Relaxed point defects in Ag4Hg3Sn2Se9 (P1)

Each is one defect in a periodic cell, named by the atoms that it adds and removes. Nearby atoms may have rearranged, and its site needn't be the most stable one. Unless it was free, the lattice is the bulk crystal's, which may come from another functional.

Ag in place of one Se atom (Ag13Hg9Se26Sn6, charge +1), relaxed in r2SCAN+rVV10:
54
Lattice="-3.8082 -6.0152 -10.2802 10.9658 -6.186 0.303 -0.1986 -12.6458 0.3353" pbc="T T T"
Sn 3.423 -10.297 -9.967
Sn -0.327 -16.605 -9.905
Sn 6.983 -16.515 -9.661
Ag 7.15 -12.281 -9.563
Se -2.871 -12.565 -9.475
Ag 3.45 -18.769 -9.361
Ag -0.232 -12.444 -9.439
Se -2.541 -8.324 -9.363
Se 4.787 -20.988 -9.286
Se 0.78 -18.875 -9.341
Se 4.551 -12.452 -9.219
Se 0.998 -10.139 -9.165
Se -2.718 -16.538 -9.085
Se 1.085 -14.661 -9.102
Se 4.543 -16.452 -8.897
Ag 4.862 -20.256 -6.872
Hg 0.965 -18.301 -6.855
Hg -2.652 -12.455 -6.829
Ag -2.006 -8.227 -6.781
Hg 5.152 -11.949 -6.607
Ag 1.012 -14.552 -6.46
Hg 0.74 -10.184 -6.364
Se -1.767 -14.882 -6.165
Se 2.533 -8.22 -6.197
Hg 4.048 -15.973 -6.066
Se 6.088 -14.437 -6.116
Se -1.52 -5.839 -5.915
Hg 7.25 -10.149 -5.799
Se 2.366 -12.363 -5.747
Se -1.628 -10.453 -5.506
Se 5.706 -18.35 -5.407
Ag 4.579 -9.589 -5.25
Se 1.838 -16.694 -5.099
Hg -0.954 -14.064 -3.942
Hg 2.596 -7.475 -3.78
Hg 6.428 -13.947 -3.687
Sn -1.244 -6.124 -3.381
Sn 2.437 -12.596 -3.194
Sn 6.09 -6.178 -3.248
Se 0.064 -8.256 -2.981
Ag 6.085 -10.356 -2.889
Ag -1.255 -10.652 -2.844
Se 7.516 -8.197 -2.671
Ag 2.453 -4.185 -2.71
Se 3.82 -14.622 -2.607
Se 3.498 -10.365 -2.316
Se -0.172 -3.993 -2.316
Se 0.125 -12.733 -2.063
Se 7.062 -16.697 -1.972
Se 7.416 -12.436 -1.923
Se 3.86 -6.268 -1.946
Ag 0.081 -8.879 -0.516
Ag 3.462 -2.49 -0.492
Ag 7.169 -8.687 -0.192

Ag in place of one Hg atom (Ag13Hg8Se27Sn6, charge -1), relaxed in r2SCAN+rVV10:
54
Lattice="-3.8082 -6.0152 -10.2802 10.9658 -6.186 0.303 -0.1986 -12.6458 0.3353" pbc="T T T"
Sn 3.348 -10.179 -10.043
Sn -0.447 -16.532 -9.859
Sn 6.954 -16.465 -9.749
Ag -0.325 -12.333 -9.591
Se -2.938 -12.5 -9.455
Se 4.471 -12.417 -9.51
Ag 7.098 -12.21 -9.533
Se -2.555 -8.268 -9.498
Ag 3.325 -18.649 -9.383
Se 0.695 -18.745 -9.273
Se 1.017 -14.547 -9.241
Se 0.949 -10.072 -9.185
Se 4.638 -20.872 -9.073
Se -2.824 -16.454 -8.982
Se 4.53 -16.375 -8.943
Hg 4.825 -12.171 -6.938
Ag -2.132 -8.131 -6.949
Hg -2.502 -12.306 -6.815
Ag 1.439 -14.672 -6.683
Hg 0.736 -18.564 -6.632
Ag 4.856 -20.84 -6.47
Se 2.359 -8.112 -6.305
Se 6.011 -14.479 -6.168
Hg 0.727 -10.156 -6.235
Se -1.291 -14.518 -6.116
Hg 4.183 -16.294 -5.981
Hg 7.849 -9.512 -6.005
Se -1.577 -5.83 -5.862
Se 2.227 -12.336 -5.72
Se 5.769 -18.547 -5.485
Se -1.706 -10.224 -5.491
Se 5.573 -10.295 -5.314
Se 1.841 -16.701 -5.139
Hg 2.677 -7.511 -3.894
Hg 6.417 -13.77 -3.811
Ag -0.986 -14.12 -3.667
Sn -1.185 -6.158 -3.353
Sn 2.347 -12.474 -3.151
Sn 5.957 -18.783 -2.951
Ag -1.275 -10.719 -2.908
Se 0.137 -8.245 -2.859
Ag 2.528 -4.056 -2.8
Se 3.833 -14.459 -2.671
Se 7.582 -8.141 -2.744
Ag 6.09 -10.385 -2.635
Se -0.164 -3.95 -2.392
Se 3.447 -10.27 -2.201
Se 3.868 -6.203 -2.076
Se 7.049 -16.58 -2.047
Se 0.134 -12.633 -1.95
Se 7.471 -12.513 -1.893
Ag -0.19 -8.865 -0.4
Ag 7.085 -8.736 -0.306
Ag 3.35 -15.018 -0.22

Ag in place of one Sn atom (Ag13Hg9Se27Sn5, charge -3), loosely relaxed in r2SCAN+rVV10:
54
Lattice="-3.8082 -6.0152 -10.2802 10.9658 -6.186 0.303 -0.1986 -12.6458 0.3353" pbc="T T T"
Sn 3.381 -10.182 -9.964
Ag -0.566 -12.122 -9.752
Sn 6.846 -16.451 -9.663
Ag 7.246 -12.214 -9.565
Se -3.081 -12.529 -9.466
Ag 0.336 -16.313 -9.439
Se -2.572 -8.323 -9.399
Ag 3.304 -18.688 -9.262
Se 4.638 -12.323 -9.344
Se 0.718 -18.807 -9.219
Se -2.5 -16.532 -9.211
Se 1.155 -13.959 -9.171
Se 0.964 -10.016 -9.196
Se 4.656 -20.881 -8.969
Se 4.392 -16.305 -8.971
Hg 7.373 -10.086 -7.086
Ag 1.198 -15.056 -6.913
Hg -2.278 -12.465 -6.887
Ag -2.205 -8.166 -6.785
Hg 0.68 -18.489 -6.692
Hg 4.47 -12.225 -6.687
Hg 0.925 -10.128 -6.371
Ag 4.742 -20.799 -6.32
Se -1.528 -14.839 -6.162
Hg 4.198 -16.392 -6.057
Se 5.956 -14.443 -6.091
Se 2.337 -7.986 -6.039
Se -1.616 -5.82 -5.817
Se 2.002 -12.548 -5.676
Se -1.546 -10.356 -5.585
Se 5.866 -18.531 -5.496
Se 5.632 -10.318 -5.271
Se 1.869 -16.729 -5.105
Hg -0.938 -14.019 -3.898
Hg 6.341 -13.805 -3.704
Hg 2.863 -8.426 -3.585
Sn -1.251 -6.181 -3.329
Sn 2.421 -12.364 -3.132
Sn 5.886 -18.754 -2.956
Se 0.076 -8.245 -2.757
Se 7.566 -8.084 -2.756
Ag 2.472 -4.114 -2.767
Ag 9.628 -16.717 -2.603
Se 3.731 -14.488 -2.635
Ag 6.122 -10.331 -2.519
Se -0.196 -3.998 -2.323
Se 3.807 -6.26 -2.167
Se 7.013 -16.577 -1.983
Se 0.063 -12.603 -2.048
Se 3.524 -10.358 -1.918
Se 7.43 -12.523 -1.807
Ag -0.248 -9.052 -0.354
Ag 7.045 -8.477 -0.295
Ag 3.324 -14.929 -0.152

Ag in place of one Sn atom (Ag13Hg9Se27Sn5, charge -2, atomic moments summing to 0.8 μB), relaxed in r2SCAN+rVV10:
54
Lattice="-3.8082 -6.0152 -10.2802 10.9658 -6.186 0.303 -0.1986 -12.6458 0.3353" pbc="T T T"
Sn 3.345 -10.163 -9.973
Sn 6.885 -16.442 -9.715
Ag -0.448 -12.109 -9.749
Se -2.988 -12.492 -9.496
Ag 7.104 -12.274 -9.537
Ag 0.077 -16.489 -9.4
Se 1.017 -14.17 -9.351
Se -2.578 -8.303 -9.393
Ag 3.402 -18.67 -9.258
Se -2.605 -16.596 -9.27
Se 4.516 -12.351 -9.31
Se 0.804 -18.874 -9.189
Se 0.95 -9.989 -9.161
Se 4.448 -16.297 -8.966
Se 4.673 -20.9 -8.94
Ag 1.293 -14.898 -6.967
Hg 7.523 -10.075 -6.993
Hg -2.373 -12.398 -6.897
Ag -2.225 -8.214 -6.788
Hg 0.689 -18.571 -6.645
Hg 4.514 -12.186 -6.638
Ag 4.804 -20.851 -6.302
Hg 0.83 -10.055 -6.281
Se -1.492 -14.763 -6.23
Se 5.938 -14.452 -6.097
Hg 4.191 -16.393 -6
Se 2.386 -8.017 -6.038
Se -1.597 -5.867 -5.827
Se 2.005 -12.48 -5.676
Se 5.85 -18.538 -5.503
Se -1.603 -10.361 -5.498
Se 1.805 -16.648 -5.19
Se 5.704 -10.32 -5.239
Hg -0.964 -13.999 -3.934
Hg 6.347 -13.79 -3.721
Hg 2.899 -8.409 -3.57
Sn -1.247 -6.175 -3.327
Sn 2.405 -12.402 -3.135
Sn 5.902 -18.75 -2.954
Ag 2.497 -4.103 -2.895
Se 0.095 -8.236 -2.776
Se 7.573 -8.088 -2.76
Se 3.752 -14.479 -2.619
Ag 9.665 -16.708 -2.48
Ag 6.12 -10.327 -2.502
Se -0.171 -3.992 -2.36
Se 3.805 -6.22 -2.205
Se 7.024 -16.568 -1.979
Se 0.064 -12.65 -2.043
Se 3.505 -10.376 -1.958
Se 7.433 -12.519 -1.814
Ag -0.246 -8.936 -0.347
Ag 7.066 -8.48 -0.281
Ag 3.305 -14.913 -0.141

Hg in place of one Se atom (Ag12Hg10Se26Sn6, charge +2), relaxed in r2SCAN+rVV10:
54
Lattice="-3.8082 -6.0152 -10.2802 10.9658 -6.186 0.303 -0.1986 -12.6458 0.3353" pbc="T T T"
Sn -0.373 -16.565 -9.858
Sn 3.286 -10.254 -9.912
Sn 6.863 -16.462 -9.823
Se -2.983 -12.509 -9.536
Ag -0.338 -12.468 -9.487
Se -2.582 -8.327 -9.548
Se 4.503 -12.431 -9.358
Ag 7.12 -12.257 -9.396
Se 0.618 -18.869 -9.336
Ag 3.273 -18.697 -9.334
Se 4.597 -20.93 -9.065
Se -2.824 -16.434 -9.092
Se 1.051 -14.624 -9.097
Se 0.884 -10.179 -9.083
Se 4.482 -16.421 -8.911
Hg -2.682 -11.859 -7.079
Ag -2.338 -8.531 -7.023
Hg 1.153 -18.333 -6.873
Hg 4.182 -12.625 -6.767
Hg -2.277 -4.062 -6.691
Ag 5.012 -20.709 -6.559
Ag 0.988 -14.348 -6.466
Se 2.518 -8.086 -6.322
Hg 0.487 -9.606 -6.236
Se 5.96 -14.422 -6.082
Se -1.66 -14.304 -6.136
Hg 4.231 -16.418 -6.021
Se -1.368 -6.285 -5.881
Se 1.968 -12.084 -5.58
Se 5.775 -18.565 -5.383
Hg 5.838 -10.388 -5.426
Se -1.706 -10.371 -5.265
Se 1.816 -16.526 -5.218
Hg 2.769 -7.426 -3.938
Hg -1.09 -13.839 -3.767
Hg 6.316 -13.879 -3.666
Sn -1.244 -6.226 -3.315
Sn 6.108 -6.177 -3.175
Sn 2.365 -12.517 -3.06
Se 0.183 -8.259 -2.858
Ag 2.458 -4.244 -2.903
Se 7.497 -8.23 -2.697
Se 3.74 -14.582 -2.647
Ag 6.028 -10.394 -2.457
Se -0.204 -4.008 -2.46
Ag 9.647 -16.732 -2.262
Se 3.417 -10.279 -2.206
Se 3.829 -6.267 -1.965
Se 6.994 -16.643 -1.915
Se 0.077 -12.651 -1.873
Se 7.426 -12.526 -1.849
Ag 3.527 -2.606 -0.556
Ag -0.321 -8.771 -0.429
Ag 7.1 -8.654 -0.21

Hg in place of one Ag atom (Ag11Hg10Se27Sn6, charge +1), relaxed in r2SCAN+rVV10:
54
Lattice="-3.8082 -6.0152 -10.2802 10.9658 -6.186 0.303 -0.1986 -12.6458 0.3353" pbc="T T T"
Sn -0.396 -16.551 -9.857
Sn 3.331 -10.213 -9.912
Sn 6.912 -16.489 -9.741
Se -2.932 -12.532 -9.517
Ag -0.312 -12.376 -9.525
Ag 7.121 -12.279 -9.488
Ag 3.289 -18.655 -9.365
Se -2.57 -8.328 -9.446
Se 0.667 -18.807 -9.313
Se 4.511 -12.392 -9.325
Se 1.051 -14.568 -9.237
Se 4.619 -20.858 -9.087
Se -2.825 -16.479 -9.084
Se 0.926 -10.126 -9.1
Se 4.517 -16.418 -8.882
Hg -2.684 -12.239 -6.936
Ag -2.162 -8.395 -6.896
Hg 0.886 -18.455 -6.743
Ag 1.357 -14.655 -6.668
Hg 4.542 -12.335 -6.677
Ag 4.879 -20.643 -6.531
Se 2.356 -8.127 -6.351
Se -1.417 -14.545 -6.257
Hg 7.992 -9.974 -6.216
Se 6.01 -14.467 -6.087
Hg 0.542 -9.909 -6.139
Hg 4.105 -16.175 -5.941
Se -1.503 -6.039 -5.901
Se 2.04 -12.289 -5.64
Se 5.559 -10.172 -5.492
Se 5.707 -18.457 -5.438
Se -1.781 -10.428 -5.323
Se 1.79 -16.684 -5.101
Hg 2.791 -7.464 -3.993
Hg -0.899 -13.9 -3.92
Hg 6.375 -14.037 -3.64
Sn -1.19 -6.211 -3.371
Sn 2.413 -12.524 -3.119
Hg 6.249 -10.404 -2.954
Sn 5.937 -18.763 -2.921
Se 0.19 -8.256 -2.868
Ag 2.462 -4.204 -2.755
Se 3.778 -14.581 -2.601
Se 7.629 -8.091 -2.64
Ag 9.728 -16.734 -2.357
Se -0.195 -4.009 -2.39
Se 3.475 -10.311 -2.208
Se 3.875 -6.303 -2.03
Se 7.052 -16.621 -1.931
Se 0.115 -12.686 -1.949
Se 7.447 -12.519 -1.859
Ag 3.526 -2.479 -0.48
Ag -0.239 -8.818 -0.418
Ag 7.201 -8.656 -0.18

Hg in place of one Sn atom (Ag12Hg10Se27Sn5, charge -2), relaxed in r2SCAN+rVV10:
54
Lattice="-3.8082 -6.0152 -10.2802 10.9658 -6.186 0.303 -0.1986 -12.6458 0.3353" pbc="T T T"
Sn 3.406 -10.097 -9.997
Sn -0.401 -16.526 -9.917
Sn 6.911 -16.517 -9.728
Ag -0.279 -12.256 -9.65
Ag 7.117 -12.24 -9.745
Se -2.639 -8.29 -9.499
Ag 3.161 -18.63 -9.442
Se -2.873 -12.481 -9.42
Se 0.58 -18.789 -9.28
Se 0.988 -14.506 -9.297
Se 4.527 -12.313 -9.335
Se -2.838 -16.432 -9.151
Se 1.021 -10.065 -9.075
Se 4.628 -20.75 -9.045
Se 4.554 -16.497 -8.793
Ag -2.214 -8.237 -6.963
Ag 1.443 -14.498 -6.772
Hg 5.272 -12.219 -6.802
Hg 0.906 -18.568 -6.64
Ag 4.645 -20.948 -6.493
Hg 8.15 -18.378 -6.456
Se 2.249 -8.219 -6.245
Hg 8.09 -22.344 -6.106
Se -1.177 -14.244 -6.056
Hg 0.704 -10.432 -6.135
Hg 4.295 -16.549 -5.914
Se 6.042 -14.574 -5.917
Se -1.491 -5.931 -5.917
Se 2.489 -12.311 -5.702
Se 5.694 -18.724 -5.552
Se 5.962 -10.15 -5.468
Se -1.711 -10.237 -5.424
Se 1.83 -16.564 -5.269
Hg 2.787 -7.402 -3.956
Hg 6.418 -14.333 -3.418
Sn -1.296 -6.191 -3.381
Hg 9.301 -20.45 -3.25
Sn 2.331 -12.524 -3.15
Hg 5.856 -18.778 -2.952
Ag 5.99 -10.574 -2.875
Se 0.156 -8.175 -2.871
Ag 2.368 -4.098 -2.944
Ag -1.234 -10.455 -2.747
Se 3.717 -14.539 -2.545
Se 7.289 -8.264 -2.417
Se -0.243 -4.017 -2.372
Se 3.396 -10.293 -2.259
Se 0.011 -12.643 -2.123
Se 7.142 -16.604 -1.954
Se 3.701 -6.102 -2.046
Se 7.418 -12.487 -1.874
Ag 3.438 -2.646 -0.495
Ag -0.281 -8.691 -0.427
Ag 7.293 -8.674 0.06

Sn in place of one Ag atom (Ag11Hg9Se27Sn7, charge +3), loosely relaxed in r2SCAN+rVV10:
54
Lattice="-3.8082 -6.0152 -10.2802 10.9658 -6.186 0.303 -0.1986 -12.6458 0.3353" pbc="T T T"
Sn 3.342 -10.241 -10.059
Sn 6.805 -16.351 -9.758
Ag -0.181 -12.344 -9.672
Ag 7.086 -12.265 -9.686
Se 4.487 -12.439 -9.496
Se -2.572 -8.269 -9.497
Se 0.511 -18.774 -9.406
Ag 3.143 -18.561 -9.358
Se 1.069 -14.556 -9.258
Se -2.843 -12.312 -9.267
Se 0.966 -10.073 -9.167
Se -2.847 -16.419 -9.136
Se 4.455 -16.366 -8.861
Se 4.545 -20.789 -8.809
Hg 4.983 -12.126 -6.975
Ag -2.071 -8.258 -6.99
Hg 1.03 -18.412 -6.909
Ag 1.342 -14.757 -6.698
Ag 4.806 -8.131 -6.458
Se 2.09 -8.232 -6.382
Se -1.413 -14.654 -6.286
Se 6.075 -14.483 -6.152
Hg 0.716 -10.564 -6.215
Hg 8.098 -18.645 -6.096
Hg 4.042 -15.924 -5.813
Hg 8.006 -10.004 -5.772
Se -1.354 -6.063 -5.779
Se 2.361 -12.504 -5.741
Se -1.688 -10.309 -5.525
Se 5.559 -18.443 -5.415
Se 5.58 -10.299 -5.281
Se 1.799 -16.768 -5.111
Hg 2.818 -7.504 -4.138
Hg -0.904 -13.993 -3.922
Hg 6.449 -13.775 -3.797
Sn -1.261 -6.182 -3.252
Sn 2.443 -12.546 -3.179
Sn 5.965 -18.798 -2.915
Se 7.62 -8.151 -2.772
Ag 2.544 -4.162 -2.777
Ag 9.642 -16.782 -2.645
Se 3.848 -14.561 -2.632
Ag 6.11 -10.4 -2.602
Se 0.077 -8.318 -2.506
Se 3.423 -10.253 -2.356
Se -0.123 -4.025 -2.375
Se 0.109 -12.618 -2.078
Se 3.841 -6.349 -2.131
Se 7.029 -16.567 -2.02
Se 7.412 -12.537 -1.81
Ag 3.497 -2.517 -0.552
Ag 7.153 -8.764 -0.339
Sn 3.435 -10.446 0.222
Sn 10.704 -14.589 0.355

Sn in place of one Ag atom (Ag11Hg9Se27Sn7, charge +1), loosely relaxed in r2SCAN+rVV10:
54
Lattice="-3.8082 -6.0152 -10.2802 10.9658 -6.186 0.303 -0.1986 -12.6458 0.3353" pbc="T T T"
Sn 3.182 -10.222 -9.957
Sn 6.953 -16.563 -9.797
Sn -0.14 -16.359 -9.8
Se -2.879 -12.572 -9.478
Ag -0.295 -12.255 -9.505
Sn 6.84 -12.249 -9.49
Se -2.578 -8.314 -9.478
Ag 3.539 -18.84 -9.379
Se 3.906 -12.621 -9.36
Se 0.89 -18.659 -9.316
Se 1.311 -14.314 -9.295
Se -2.574 -16.659 -9.062
Se 0.82 -9.953 -9.097
Se 4.705 -21.097 -9.01
Se 4.585 -16.502 -8.917
Hg -2.611 -12.286 -6.869
Ag -2.32 -8.246 -6.865
Hg 0.912 -18.487 -6.706
Ag 1.522 -14.639 -6.747
Hg 4.287 -12.238 -6.738
Ag 4.946 -20.905 -6.409
Se 2.384 -8.148 -6.355
Se -1.326 -14.579 -6.24
Se 5.859 -14.405 -6.215
Hg 7.918 -9.824 -6.197
Hg 0.466 -9.78 -6.059
Se -1.449 -5.959 -5.903
Hg 4.215 -16.352 -5.842
Se 5.746 -18.603 -5.461
Se 1.853 -12.242 -5.521
Se 5.605 -10.422 -5.383
Se -1.879 -10.32 -5.351
Se 1.815 -16.623 -5.125
Hg 2.833 -7.508 -3.991
Hg 6.417 -13.709 -3.887
Hg -1.04 -14.01 -3.807
Sn -1.168 -6.241 -3.379
Sn 2.407 -12.445 -3.041
Sn 5.974 -18.799 -2.912
Se 7.552 -8.245 -2.879
Se 0.251 -8.242 -2.785
Ag 2.603 -4.161 -2.809
Ag 6.042 -10.539 -2.741
Se 3.801 -14.488 -2.631
Ag 9.578 -16.563 -2.371
Se -0.081 -4.049 -2.413
Se 3.451 -10.236 -2.169
Se 6.938 -16.578 -1.955
Se -0.015 -12.535 -1.971
Se 3.898 -6.301 -2.042
Se 7.497 -12.581 -1.901
Ag 7.326 -9.034 -0.48
Ag -0.123 -8.97 -0.332
Ag 3.427 -14.835 -0.135

Sn in place of one Ag atom (Ag11Hg9Se27Sn7, charge +2, atomic moments summing to 0.7 μB), loosely relaxed in r2SCAN+rVV10:
54
Lattice="-3.8082 -6.0152 -10.2802 10.9658 -6.186 0.303 -0.1986 -12.6458 0.3353" pbc="T T T"
Sn 3.191 -10.243 -9.944
Sn 6.912 -16.361 -9.761
Ag -0.04 -12.533 -9.656
Ag 6.955 -12.121 -9.648
Se 4.376 -12.455 -9.461
Se -2.639 -8.137 -9.527
Se 0.61 -18.829 -9.425
Ag 3.263 -18.656 -9.347
Se -2.679 -12.255 -9.315
Se 1.171 -14.722 -9.243
Se -2.819 -16.386 -9.129
Se 0.788 -10.157 -9.142
Se 4.547 -16.437 -8.886
Se 4.435 -20.928 -8.723
Ag -2.065 -8.35 -7.052
Hg 4.956 -12.103 -6.964
Hg 0.989 -18.453 -6.903
Ag 1.284 -14.685 -6.638
Se 2.11 -8.25 -6.387
Ag 4.849 -8.121 -6.407
Se -1.432 -14.543 -6.298
Hg 8.044 -18.536 -6.246
Se 6.046 -14.478 -6.16
Hg 0.621 -10.458 -6.141
Hg 4.001 -15.906 -5.862
Hg 8.062 -9.984 -5.851
Se -1.392 -6.074 -5.852
Se 2.3 -12.426 -5.732
Se 5.536 -18.421 -5.406
Se -1.785 -10.289 -5.412
Se 5.641 -10.31 -5.271
Se 1.777 -16.772 -5.136
Hg 2.827 -7.523 -4.124
Hg -0.973 -13.884 -3.923
Hg 6.48 -13.8 -3.804
Sn -1.176 -6.198 -3.325
Sn 2.417 -12.54 -3.176
Sn 5.977 -18.773 -2.907
Se 7.605 -8.165 -2.807
Ag 2.548 -4.148 -2.793
Se 0.24 -8.27 -2.686
Se 3.836 -14.547 -2.63
Ag 6.137 -10.487 -2.599
Ag 9.656 -16.672 -2.508
Se -0.112 -4.011 -2.398
Se 3.455 -10.29 -2.326
Se 3.853 -6.332 -2.134
Se 0.092 -12.592 -2.044
Se 7.008 -16.573 -1.921
Se 7.512 -12.594 -1.83
Ag 3.444 -2.494 -0.542
Ag 7.246 -8.847 -0.379
Sn 10.645 -14.526 0.275
Sn 3.43 -10.532 0.257

Sn in place of one Hg atom (Ag12Hg8Se27Sn7, charge +2), loosely relaxed in r2SCAN+rVV10:
54
Lattice="-3.8082 -6.0152 -10.2802 10.9658 -6.186 0.303 -0.1986 -12.6458 0.3353" pbc="T T T"
Sn -0.332 -16.559 -9.933
Sn 3.371 -10.204 -9.924
Sn 6.898 -16.471 -9.72
Ag -0.321 -12.357 -9.583
Ag 7.127 -12.368 -9.595
Se 0.644 -18.869 -9.458
Se -2.927 -12.514 -9.462
Ag 3.301 -18.693 -9.397
Se 4.518 -12.406 -9.366
Se -2.537 -8.356 -9.419
Se 1.008 -14.559 -9.205
Se -2.846 -16.51 -9.089
Se 0.95 -10.137 -9.138
Se 4.632 -20.874 -8.933
Se 4.504 -16.431 -8.87
Hg 1.27 -18.465 -6.988
Ag -2.164 -8.482 -6.855
Hg 4.665 -12.274 -6.742
Hg 8.016 -18.278 -6.588
Ag 1.222 -14.567 -6.614
Sn 8.369 -10.225 -6.495
Se 2.427 -8.217 -6.388
Ag 4.967 -20.875 -6.338
Hg 0.589 -9.999 -6.211
Se -1.524 -14.493 -6.142
Se 6.054 -14.463 -6.063
Hg 4.117 -16.103 -5.933
Se -1.29 -6.126 -5.925
Se 2.165 -12.265 -5.706
Se 6.059 -10.333 -5.484
Se 5.574 -18.505 -5.393
Se -1.707 -10.497 -5.282
Se 1.785 -16.7 -5.219
Hg 2.893 -7.46 -4.081
Hg -1.23 -14.094 -3.641
Hg 6.357 -13.923 -3.64
Sn -1.249 -6.162 -3.285
Sn 2.344 -12.541 -3.161
Sn 5.962 -18.711 -2.872
Se 0.217 -8.181 -2.896
Ag 2.484 -4.228 -2.875
Ag 5.965 -10.421 -2.711
Se 3.739 -14.572 -2.643
Se 7.447 -8.165 -2.637
Se -0.151 -3.991 -2.375
Ag 9.726 -16.597 -2.309
Se 3.358 -10.28 -2.268
Se 3.855 -6.298 -2.06
Se 0.049 -12.605 -1.995
Se 7.049 -16.542 -1.923
Se 7.41 -12.451 -1.855
Ag 3.469 -2.622 -0.568
Ag 10.525 -14.771 -0.156
Ag 7.169 -8.671 -0.151

Sn in place of one Hg atom (Ag12Hg8Se27Sn7, charge +1, atomic moments summing to 0.7 μB), loosely relaxed in r2SCAN+rVV10:
54
Lattice="-3.8082 -6.0152 -10.2802 10.9658 -6.186 0.303 -0.1986 -12.6458 0.3353" pbc="T T T"
Sn 3.377 -10.217 -9.912
Sn 6.924 -16.468 -9.699
Ag -0.31 -12.366 -9.596
Ag 7.146 -12.336 -9.565
Se 0.677 -18.818 -9.486
Se -2.915 -12.51 -9.445
Se -2.519 -8.341 -9.4
Ag 3.332 -18.708 -9.342
Se -2.801 -16.469 -9.252
Se 4.533 -12.411 -9.32
Se 1.04 -14.564 -9.238
Se 0.947 -10.132 -9.155
Se 4.658 -20.904 -8.895
Se 4.514 -16.417 -8.89
Hg 1.143 -18.422 -6.991
Ag -2.149 -8.374 -6.826
Hg 4.599 -12.195 -6.694
Ag 1.148 -14.696 -6.643
Hg 8.135 -18.354 -6.544
Sn 8.054 -10.205 -6.528
Se 2.364 -8.181 -6.433
Ag 4.935 -20.906 -6.279
Se -1.545 -14.556 -6.157
Hg 0.595 -10.012 -6.181
Se 6.021 -14.437 -6.096
Hg 4.124 -16.119 -5.953
Se -1.35 -6.026 -5.898
Se 2.048 -12.358 -5.731
Se 5.626 -18.521 -5.405
Se -1.737 -10.42 -5.29
Se 1.818 -16.749 -5.183
Se 5.757 -10.345 -5.228
Hg 2.878 -7.47 -4.115
Hg -1.144 -14.036 -3.714
Hg 6.386 -13.897 -3.68
Sn -1.199 -6.178 -3.303
Sn 2.362 -12.533 -3.197
Sn 5.978 -18.73 -2.883
Se 0.254 -8.196 -2.891
Ag 2.479 -4.206 -2.81
Se 3.757 -14.569 -2.666
Se 7.518 -8.159 -2.676
Ag 6.101 -10.466 -2.55
Se 3.434 -10.283 -2.382
Se -0.152 -3.984 -2.352
Ag 9.741 -16.617 -2.324
Se 3.866 -6.316 -2.092
Se 0.088 -12.612 -1.989
Se 7.063 -16.562 -1.912
Se 7.483 -12.56 -1.817
Ag 3.489 -2.557 -0.563
Ag 10.566 -14.81 -0.153
Ag 7.179 -8.656 -0.197
Sn 3.468 -10.509 0.236
